Relaxed structures: P63/mmc BN(0001) on C2/m Sc2Si2O7(110)

9 cells of BN(0001) on 2 of Sc2Si2O7(110), with [4-510] along [1-12]; the film is strained by +3.8% and −1.9% in the plane and +0.7% along its normal. The learned potential PET-MAD placed the film on the substrate, for up to three pairs of terminations. DFT then relaxed up to 6 Å on each side of the interface, with the rest of the substrate held and the rest of the film rigid, and the same atoms of each slab alone.

The interface (54 B, 54 N, 56 O, 16 Sc and 16 Si atoms), relaxed in r2SCAN+rVV10:
196
Lattice="3.9645 5.3045 0 -5.3975 5.3045 0 0 0 53.76" pbc="T T F"
O -0.397 2.594 7.388
O -1.113 7.899 7.388
O -2.771 5.593 7.624
O 1.91 5.593 7.624
Sc -3.654 3.838 8.06
Sc 1.027 3.838 8.06
Si -1.297 1.568 8.27
Si -2.013 6.873 8.27
O -2.403 2.558 9.037
O -3.12 7.863 9.037
O -0.331 1.012 9.471
O -1.047 6.317 9.471
O 0.387 4.141 9.924
O -0.33 9.446 9.924
Si -5.184 5.325 10.615
Si -0.503 5.325 10.615
Sc -2.885 2.886 11.054
Sc 1.796 2.887 11.054
O -1.765 4.656 11.397
O 2.916 4.656 11.397
O -4.266 6.282 11.566
O 0.415 6.282 11.566
O -1.488 2.13 12.547
O 0.66 3.803 12.547
O -2.204 7.435 12.547
O -0.057 9.108 12.547
Sc -2.866 5.504 12.978
Sc 1.815 5.504 12.978
Si -0.559 3.158 13.411
Si -1.275 8.462 13.411
O -1.488 4.277 14.152
O 3.193 4.277 14.152
O 0.191 2.305 14.552
O -0.526 7.609 14.552
O -3.528 5.636 14.952
O 1.153 5.636 14.952
Si 0.941 1.452 15.693
Si 0.224 6.756 15.693
Sc -2.15 4.41 16.126
Sc 2.531 4.41 16.126
O -0.278 0.806 16.556
O -0.994 6.11 16.556
O -3.528 7.783 16.557
O 1.153 7.783 16.557
O -0.771 3.63 17.635
O -3.305 5.303 17.636
O 1.376 5.303 17.636
O -1.488 8.935 17.635
Sc -1.433 1.7 18.066
Sc -2.15 7.004 18.066
Si -4.523 4.657 18.499
Si 0.158 4.657 18.499
O -0.055 0.473 19.24
O -0.771 5.777 19.24
O -3.774 3.804 19.64
O 0.907 3.804 19.64
O -2.811 7.136 20.04
O 1.87 7.136 20.04
Si 1.657 2.951 20.781
Si 0.941 8.256 20.781
Sc -1.433 5.91 21.214
Sc 3.248 5.91 21.214
O 0.442 2.304 21.642
O -0.276 7.612 21.645
O -2.089 3.963 21.657
O 2.593 3.96 21.659
O -4.719 5.127 22.625
O -0.037 5.13 22.616
O -2.534 6.752 22.802
O 2.148 6.755 22.797
Sc -0.687 3.217 23.135
Sc -1.405 8.517 23.146
Si -3.796 6.077 23.579
Si 0.889 6.074 23.575
O 0.704 1.942 24.284
O -0.005 7.24 24.292
O 1.444 5.044 24.682
O -3.25 5.062 24.705
O -1.163 3.535 25.147
O -1.875 8.826 25.169
Si -2.28 4.517 25.902
Si 2.394 4.509 25.901
Sc 0.057 2.248 26.151
Sc -0.638 7.549 26.168
O -1.534 5.791 26.564
O 3.128 5.793 26.557
O -3.165 3.486 26.784
O 1.489 3.493 26.781
N -1.423 2.4 29.63
B 3.25 4.965 29.631
N 1.819 5.343 29.639
B -1.076 6.14 29.624
B 1.455 6.727 29.607
N 0.019 7.111 29.564
B -0.342 8.504 29.637
N -1.777 8.88 29.615
N 0.376 0.631 29.667
B 0.009 2.017 29.692
N 1.093 2.988 29.711
B -1.796 3.789 29.671
N -3.224 4.167 29.72
B 0.727 4.375 29.663
N -0.704 4.756 29.666
B -3.59 5.552 29.688
N -2.504 6.526 29.661
B -2.874 7.912 29.657
B 0.33 0.691 32.938
N -0.038 2.078 32.938
B -1.47 2.46 32.937
B 1.052 3.049 32.939
N -1.837 3.847 32.939
B -3.268 4.228 32.936
N 0.684 4.436 32.94
B -0.747 4.817 32.938
N 3.205 5.024 32.938
B 1.774 5.406 32.936
N -3.635 5.615 32.939
N -1.114 6.205 32.937
B -2.546 6.585 32.938
N 1.406 6.793 32.935
B -0.025 7.175 32.938
N -2.914 7.972 32.939
N -0.393 8.562 32.937
B -1.825 8.942 32.939
N 0.387 0.62 36.199
B 0.019 2.007 36.199
N -1.413 2.388 36.199
N 1.108 2.977 36.199
B -1.78 3.775 36.199
N -3.212 4.156 36.199
B 0.741 4.364 36.199
N -0.691 4.745 36.199
B 3.262 4.954 36.199
N 1.83 5.335 36.199
B -3.58 5.543 36.199
B -1.059 6.132 36.199
N -2.49 6.514 36.199
B 1.462 6.722 36.199
N 0.031 7.103 36.199
B -2.858 7.901 36.199
B -0.337 8.49 36.199
N -1.768 8.871 36.199
B 0.381 0.621 39.457
N 0.014 2.008 39.458
B -1.418 2.39 39.457
B 1.103 2.979 39.457
N -1.786 3.777 39.458
B -3.217 4.158 39.457
N 0.735 4.366 39.458
B -0.696 4.747 39.457
N 3.256 4.955 39.458
B 1.825 5.336 39.457
N -3.585 5.545 39.458
N -1.064 6.134 39.458
B -2.495 6.515 39.457
N 1.457 6.723 39.458
B 0.026 7.105 39.457
N -2.863 7.902 39.458
N -0.342 8.492 39.458
B -1.773 8.873 39.457
N 0.393 0.588 42.84
B 0.026 1.975 42.841
N -1.406 2.356 42.84
N 1.114 2.945 42.84
B -1.774 3.743 42.841
N -3.206 4.124 42.84
B 0.747 4.332 42.841
N -0.685 4.713 42.84
B 3.268 4.921 42.841
N 1.836 5.303 42.84
B -3.573 5.511 42.841
B -1.052 6.1 42.841
N -2.484 6.481 42.84
B 1.469 6.69 42.841
N 0.037 7.071 42.84
B -2.851 7.869 42.841
B -0.33 8.458 42.841
N -1.762 8.839 42.84
B 0.383 0.635 46.19
N 0.015 2.022 46.191
B -1.416 2.403 46.19
B 1.105 2.993 46.19
N -1.784 3.79 46.191
B -3.216 4.172 46.19
N 0.737 4.379 46.191
B -0.694 4.761 46.19
N 3.258 4.969 46.191
B 1.826 5.35 46.19
N -3.583 5.558 46.191
N -1.062 6.148 46.191
B -2.494 6.529 46.19
N 1.459 6.737 46.191
B 0.027 7.119 46.19
N -2.861 7.916 46.191
N -0.34 8.505 46.191
B -1.772 8.887 46.19

The strained slab of P63/mmc BN(0001) alone (54 B and 54 N atoms), relaxed in r2SCAN+rVV10:
108
Lattice="3.9645 5.3045 0 -5.3975 5.3045 0 0 0 30.24" pbc="T T F"
N 0.389 0.666 6.759
B 0.022 2.053 6.759
N -1.411 2.435 6.759
N 1.11 3.024 6.759
B -1.778 3.821 6.76
N -3.21 4.203 6.759
B 0.743 4.411 6.759
N -0.689 4.792 6.759
B 3.264 5 6.759
N 1.832 5.381 6.759
B -3.576 5.589 6.759
B -1.056 6.179 6.759
N -2.488 6.56 6.759
B 1.465 6.768 6.759
N 0.033 7.15 6.759
B -2.855 7.947 6.759
B -0.334 8.536 6.759
N -1.766 8.918 6.759
B 0.351 0.7 10.108
N -0.017 2.087 10.107
B -1.448 2.468 10.107
B 1.073 3.057 10.107
N -1.816 3.855 10.107
B -3.247 4.236 10.108
N 0.705 4.444 10.107
B -0.726 4.825 10.108
N 3.226 5.034 10.107
B 1.795 5.415 10.107
N -3.615 5.623 10.107
N -1.094 6.212 10.107
B -2.525 6.594 10.108
N 1.427 6.802 10.107
B -0.004 7.183 10.108
N -2.893 7.981 10.107
N -0.373 8.57 10.107
B -1.804 8.951 10.108
N 0.355 0.689 13.489
B -0.012 2.075 13.488
N -1.444 2.457 13.489
N 1.077 3.046 13.489
B -1.812 3.844 13.488
N -3.243 4.225 13.489
B 0.709 4.433 13.488
N -0.722 4.814 13.489
B 3.23 5.022 13.488
N 1.799 5.404 13.489
B -3.611 5.612 13.488
B -1.09 6.201 13.488
N -2.521 6.582 13.489
B 1.431 6.791 13.488
N 0 7.172 13.489
B -2.889 7.969 13.488
B -0.368 8.559 13.488
N -1.8 8.94 13.489
B 0.35 0.69 16.747
N -0.018 2.077 16.747
B -1.449 2.458 16.747
B 1.072 3.048 16.747
N -1.817 3.845 16.747
B -3.248 4.226 16.747
N 0.704 4.435 16.747
B -0.727 4.816 16.747
N 3.225 5.024 16.747
B 1.794 5.405 16.747
N -3.616 5.613 16.747
N -1.095 6.203 16.747
B -2.526 6.584 16.747
N 1.426 6.792 16.747
B -0.005 7.173 16.747
N -2.894 7.971 16.747
N -0.373 8.56 16.747
B -1.805 8.942 16.747
N 0.361 0.656 20.13
B -0.006 2.043 20.131
N -1.438 2.425 20.13
N 1.083 3.014 20.13
B -1.805 3.812 20.131
N -3.237 4.193 20.13
B 0.716 4.401 20.131
N -0.716 4.782 20.13
B 3.237 4.99 20.131
N 1.805 5.371 20.13
B -3.604 5.58 20.131
B -1.083 6.169 20.131
N -2.515 6.55 20.13
B 1.438 6.758 20.131
N 0.006 7.14 20.13
B -2.882 7.937 20.131
B -0.361 8.527 20.131
N -1.793 8.908 20.13
B 0.352 0.704 23.48
N -0.016 2.091 23.481
B -1.448 2.472 23.48
B 1.073 3.062 23.48
N -1.815 3.859 23.481
B -3.247 4.24 23.48
N 0.706 4.448 23.481
B -0.726 4.83 23.48
N 3.227 5.038 23.481
B 1.795 5.419 23.48
N -3.614 5.627 23.481
N -1.093 6.216 23.481
B -2.525 6.598 23.48
N 1.427 6.806 23.481
B -0.004 7.187 23.48
N -2.893 7.985 23.481
N -0.372 8.574 23.481
B -1.803 8.956 23.48
